Relaxed structures: I41/amd YSi2(001) on C2/m TaAs2(10-1)

10 cells of YSi2(001) on 5 of TaAs2(10-1), with [2-10] along [101]; the film is strained by −1.6% and −3.7% in the plane and +3.5% along its normal. The learned potential PET-MAD placed the film on the substrate, for up to three pairs of terminations. DFT then relaxed up to 6 Å on each side of the interface, with the rest of the substrate held and the rest of the film rigid, and the same atoms of each slab alone.

The interface (80 As, 80 Si, 40 Ta and 40 Y atoms), relaxed in r2SCAN+rVV10:
240
Lattice="0 8.6994 0 -17.0306 0 0 0 0 43.2" pbc="T T F"
As -13.625 8.261 7.416
As -10.219 8.261 7.416
As -6.813 8.261 7.416
As -3.407 8.261 7.416
As -0.001 8.261 7.416
As -13.629 3.187 7.887
As -10.222 3.187 7.887
As -6.816 3.187 7.887
As -3.41 3.187 7.887
As -0.004 3.187 7.887
Ta -15.334 1.33 8.588
Ta -11.928 1.33 8.588
Ta -8.522 1.33 8.588
Ta -5.116 1.33 8.588
Ta -1.71 1.33 8.588
Ta -15.331 7.108 9.132
Ta -11.925 7.108 9.132
Ta -8.519 7.108 9.132
Ta -5.113 7.108 9.132
Ta -1.707 7.108 9.132
As -13.623 5.057 9.455
As -10.217 5.057 9.455
As -6.811 5.057 9.455
As -3.405 5.057 9.455
As 0.001 5.057 9.455
As -13.629 0.095 10.32
As -10.223 0.095 10.32
As -6.817 0.095 10.32
As -3.41 0.095 10.32
As -0.004 0.095 10.32
As -15.329 2.545 10.947
As -11.923 2.545 10.947
As -8.517 2.545 10.947
As -5.111 2.545 10.947
As -1.704 2.545 10.947
As -15.33 6.249 11.616
As -11.924 6.249 11.616
As -8.518 6.249 11.616
As -5.112 6.249 11.616
As -1.706 6.249 11.616
Ta -13.627 4.282 12.106
Ta -10.221 4.282 12.106
Ta -6.815 4.282 12.106
Ta -3.409 4.282 12.106
Ta -0.002 4.282 12.106
Ta -13.624 1.329 12.692
Ta -10.218 1.329 12.692
Ta -6.812 1.329 12.692
Ta -3.406 1.329 12.692
Ta 0 1.329 12.692
As -15.328 8.058 13.225
As -11.921 8.058 13.225
As -8.515 8.058 13.225
As -5.109 8.058 13.225
As -1.703 8.058 13.225
As -15.328 3.064 13.87
As -11.921 3.064 13.87
As -8.515 3.064 13.87
As -5.109 3.064 13.87
As -1.703 3.064 13.87
As -13.624 5.495 14.581
As -10.218 5.495 14.581
As -6.812 5.495 14.581
As -3.406 5.495 14.581
As 0 5.495 14.581
As -13.624 0.502 15.226
As -10.218 0.502 15.226
As -6.812 0.502 15.226
As -3.406 0.502 15.226
As 0 0.502 15.226
Ta -15.328 7.231 15.759
Ta -11.921 7.231 15.759
Ta -8.515 7.231 15.759
Ta -5.109 7.231 15.759
Ta -1.703 7.231 15.759
Ta -15.323 4.288 16.278
Ta -11.925 4.269 16.34
Ta -8.513 4.28 16.328
Ta -5.097 4.281 16.31
Ta -1.694 4.295 16.319
As -17.018 2.318 16.823
As -10.21 2.324 16.85
As -6.813 2.315 16.812
As -3.385 2.319 16.806
As -13.624 2.305 16.881
As -17.021 6.032 17.503
As -13.617 5.991 17.476
As -10.22 5.984 17.518
As -6.809 5.979 17.494
As -3.408 6.027 17.513
As -8.505 8.4 18.14
As -5.072 8.435 18.189
As -1.683 8.425 18.204
As -15.357 8.469 18.198
As -11.904 8.48 18.177
As -5.096 3.4 18.837
As -15.31 3.486 18.781
As -8.476 3.42 18.948
As -1.659 3.426 18.858
As -11.933 3.456 18.983
Ta -10.175 1.44 19.322
Ta -6.815 1.403 19.252
Ta -16.979 1.486 19.335
Ta -3.331 1.478 19.293
Ta -13.714 1.487 19.445
Ta -13.556 7.279 19.822
Ta -10.258 7.209 19.92
Ta -6.769 7.15 19.89
Ta -0.04 7.212 19.988
Ta -3.437 7.284 20.003
As -15.261 5.382 20.34
As -1.799 5.34 20.405
As -5.088 5.22 20.471
As -12.004 5.322 20.729
As -8.367 5.26 20.827
As -8.453 0.097 20.899
As -1.688 0.473 21.102
As -5.077 0.906 21.125
As -11.916 0.45 21.184
Si -15.55 2.355 21.319
As -15.283 8.667 21.349
Si -10.202 2.464 21.745
Si -3.141 2.387 22.104
Si -5.114 7.436 22.051
Si -6.339 4.161 22.321
Si -10.158 6.071 22.319
Si -0.869 5.97 22.44
Si -14.81 4.316 22.465
Si -13.213 7.292 22.457
Si -8.197 1.366 22.739
Y -3.665 5.127 23.215
Y -14.022 1.548 23.712
Y -7.319 6.938 23.714
Y -5.555 1.671 23.832
Y -0.372 3.325 23.765
Y -12.353 4.976 23.815
Y -2.115 8.52 23.8
Y -10.681 8.651 23.811
Y -8.937 3.665 23.887
Y -15.706 6.808 23.941
Si -2.978 2.487 24.65
Si -6.245 4.35 24.689
Si -4.672 7.698 24.682
Si -1.311 5.923 24.828
Si -9.855 6.114 24.79
Si -16.608 0.716 24.861
Si -14.902 4.178 24.939
Si -13.165 7.694 24.878
Si -8.116 0.829 25.012
Si -11.479 2.498 24.951
Si -3.824 0.766 26.105
Si -2.181 4.197 26.119
Si -5.497 6.027 26.087
Si -12.381 0.753 26.206
Si -15.764 2.45 26.186
Si -7.189 2.663 26.153
Si -10.639 4.324 26.189
Si -14.023 5.956 26.193
Si -8.966 7.742 26.225
Si -0.468 7.663 26.175
Y -1.289 1.626 27.378
Y -9.806 1.655 27.427
Y -13.201 3.374 27.436
Y -4.68 3.387 27.429
Y -16.614 5.093 27.424
Y -8.088 5.148 27.415
Y -2.987 6.841 27.404
Y -11.509 6.867 27.44
Y -14.905 8.578 27.412
Y -6.364 8.603 27.365
Si -12.351 0.763 28.612
Si -3.835 0.763 28.612
Si -15.757 2.503 28.612
Si -7.242 2.503 28.612
Si -10.648 4.243 28.612
Si -2.132 4.243 28.612
Si -14.054 5.983 28.612
Si -5.538 5.983 28.612
Si -8.944 7.723 28.612
Si -0.429 7.723 28.612
Si -14.051 1.639 29.962
Si -5.536 1.639 29.962
Si -8.942 3.379 29.962
Si -0.427 3.379 29.962
Si -12.348 5.119 29.962
Si -3.833 5.119 29.962
Si -15.754 6.858 29.962
Si -7.239 6.858 29.962
Si -10.645 8.598 29.962
Si -2.13 8.598 29.962
Y -16.606 0.768 31.098
Y -8.091 0.768 31.098
Y -11.497 2.508 31.098
Y -2.982 2.508 31.098
Y -14.903 4.248 31.098
Y -6.388 4.248 31.098
Y -9.794 5.988 31.098
Y -1.278 5.988 31.098
Y -13.2 7.728 31.098
Y -4.684 7.728 31.098
Si -14.049 1.634 32.308
Si -5.534 1.634 32.308
Si -8.94 3.374 32.308
Si -0.425 3.374 32.308
Si -12.346 5.114 32.308
Si -3.831 5.114 32.308
Si -15.752 6.854 32.308
Si -7.237 6.854 32.308
Si -10.643 8.594 32.308
Si -2.128 8.594 32.308
Si -9.802 1.638 33.605
Si -1.287 1.638 33.605
Si -13.208 3.378 33.605
Si -4.693 3.378 33.605
Si -16.614 5.117 33.605
Si -8.099 5.117 33.605
Si -11.505 6.857 33.605
Si -2.99 6.857 33.605
Si -14.911 8.597 33.605
Si -6.396 8.597 33.605
Y -12.354 0.764 34.786
Y -3.838 0.764 34.786
Y -15.76 2.504 34.786
Y -7.245 2.504 34.786
Y -10.651 4.243 34.786
Y -2.135 4.243 34.786
Y -14.057 5.983 34.786
Y -5.542 5.983 34.786
Y -8.948 7.723 34.786
Y -0.432 7.723 34.786
Si -9.801 1.63 35.913
Si -1.286 1.63 35.913
Si -13.207 3.37 35.913
Si -4.692 3.37 35.913
Si -16.613 5.11 35.913
Si -8.098 5.11 35.913
Si -11.504 6.85 35.913
Si -2.989 6.85 35.913
Si -14.911 8.59 35.913
Si -6.395 8.59 35.913

The strained slab of I41/amd YSi2(001) alone (80 Si and 40 Y atoms), relaxed in r2SCAN+rVV10:
120
Lattice="0 8.6994 0 -17.0306 0 0 0 0 26.88" pbc="T T F"
Si -16.564 0.772 6.782
Si -8.049 0.772 6.782
Si -11.455 2.511 6.782
Si -2.94 2.512 6.782
Si -14.861 4.251 6.782
Si -6.346 4.251 6.782
Si -9.752 5.991 6.782
Si -1.237 5.991 6.782
Si -13.158 7.731 6.782
Si -4.643 7.731 6.782
Y -14.01 1.642 7.914
Y -5.494 1.642 7.913
Y -8.9 3.382 7.913
Y -0.385 3.382 7.914
Y -12.307 5.122 7.914
Y -3.791 5.122 7.914
Y -15.713 6.862 7.914
Y -7.197 6.862 7.913
Y -10.604 8.601 7.913
Y -2.088 8.601 7.913
Si -16.564 0.772 9.084
Si -8.049 0.772 9.084
Si -11.455 2.512 9.084
Si -2.94 2.512 9.084
Si -14.861 4.252 9.084
Si -6.346 4.252 9.084
Si -9.752 5.992 9.084
Si -1.237 5.992 9.084
Si -13.158 7.732 9.084
Si -4.643 7.732 9.084
Si -12.305 0.772 10.371
Si -3.79 0.772 10.371
Si -15.712 2.512 10.371
Si -7.196 2.512 10.371
Si -10.602 4.252 10.371
Si -2.087 4.252 10.371
Si -14.009 5.992 10.371
Si -5.493 5.992 10.371
Si -8.899 7.732 10.371
Si -0.384 7.732 10.371
Y -9.751 1.643 11.574
Y -1.235 1.643 11.574
Y -13.157 3.382 11.574
Y -4.641 3.382 11.574
Y -16.563 5.122 11.574
Y -8.048 5.122 11.574
Y -11.454 6.862 11.574
Y -2.938 6.862 11.574
Y -14.86 8.602 11.574
Y -6.345 8.602 11.574
Si -12.305 0.772 12.762
Si -3.79 0.772 12.762
Si -15.712 2.512 12.762
Si -7.196 2.512 12.762
Si -10.602 4.252 12.762
Si -2.087 4.252 12.762
Si -14.009 5.992 12.762
Si -5.493 5.992 12.762
Si -8.899 7.732 12.762
Si -0.384 7.732 12.762
Si -14.006 1.648 14.112
Si -5.491 1.648 14.112
Si -8.897 3.388 14.112
Si -0.381 3.388 14.112
Si -12.303 5.128 14.112
Si -3.788 5.128 14.112
Si -15.709 6.867 14.112
Si -7.194 6.867 14.112
Si -10.6 8.607 14.112
Si -2.084 8.607 14.112
Y -16.561 0.777 15.248
Y -8.045 0.777 15.248
Y -11.452 2.517 15.248
Y -2.936 2.517 15.248
Y -14.858 4.257 15.248
Y -6.342 4.257 15.248
Y -9.748 5.997 15.248
Y -1.233 5.997 15.248
Y -13.155 7.737 15.248
Y -4.639 7.737 15.248
Si -14.004 1.643 16.459
Si -5.489 1.643 16.459
Si -8.895 3.383 16.459
Si -0.38 3.383 16.459
Si -12.301 5.123 16.459
Si -3.786 5.123 16.459
Si -15.707 6.863 16.459
Si -7.192 6.863 16.459
Si -10.598 8.603 16.459
Si -2.083 8.603 16.459
Si -9.757 1.647 17.755
Si -1.241 1.647 17.755
Si -13.163 3.387 17.755
Si -4.648 3.387 17.755
Si -16.569 5.127 17.755
Si -8.054 5.127 17.755
Si -11.46 6.866 17.755
Si -2.945 6.866 17.755
Si -14.866 8.606 17.755
Si -6.351 8.606 17.755
Y -12.309 0.773 18.936
Y -3.793 0.773 18.936
Y -15.715 2.513 18.936
Y -7.199 2.513 18.936
Y -10.606 4.253 18.936
Y -2.09 4.253 18.936
Y -14.012 5.992 18.936
Y -5.496 5.992 18.936
Y -8.902 7.732 18.936
Y -0.387 7.732 18.936
Si -9.756 1.639 20.063
Si -1.241 1.639 20.063
Si -13.162 3.379 20.063
Si -4.647 3.379 20.063
Si -16.568 5.119 20.063
Si -8.053 5.119 20.063
Si -11.459 6.859 20.063
Si -2.944 6.859 20.063
Si -14.865 8.599 20.063
Si -6.35 8.599 20.063
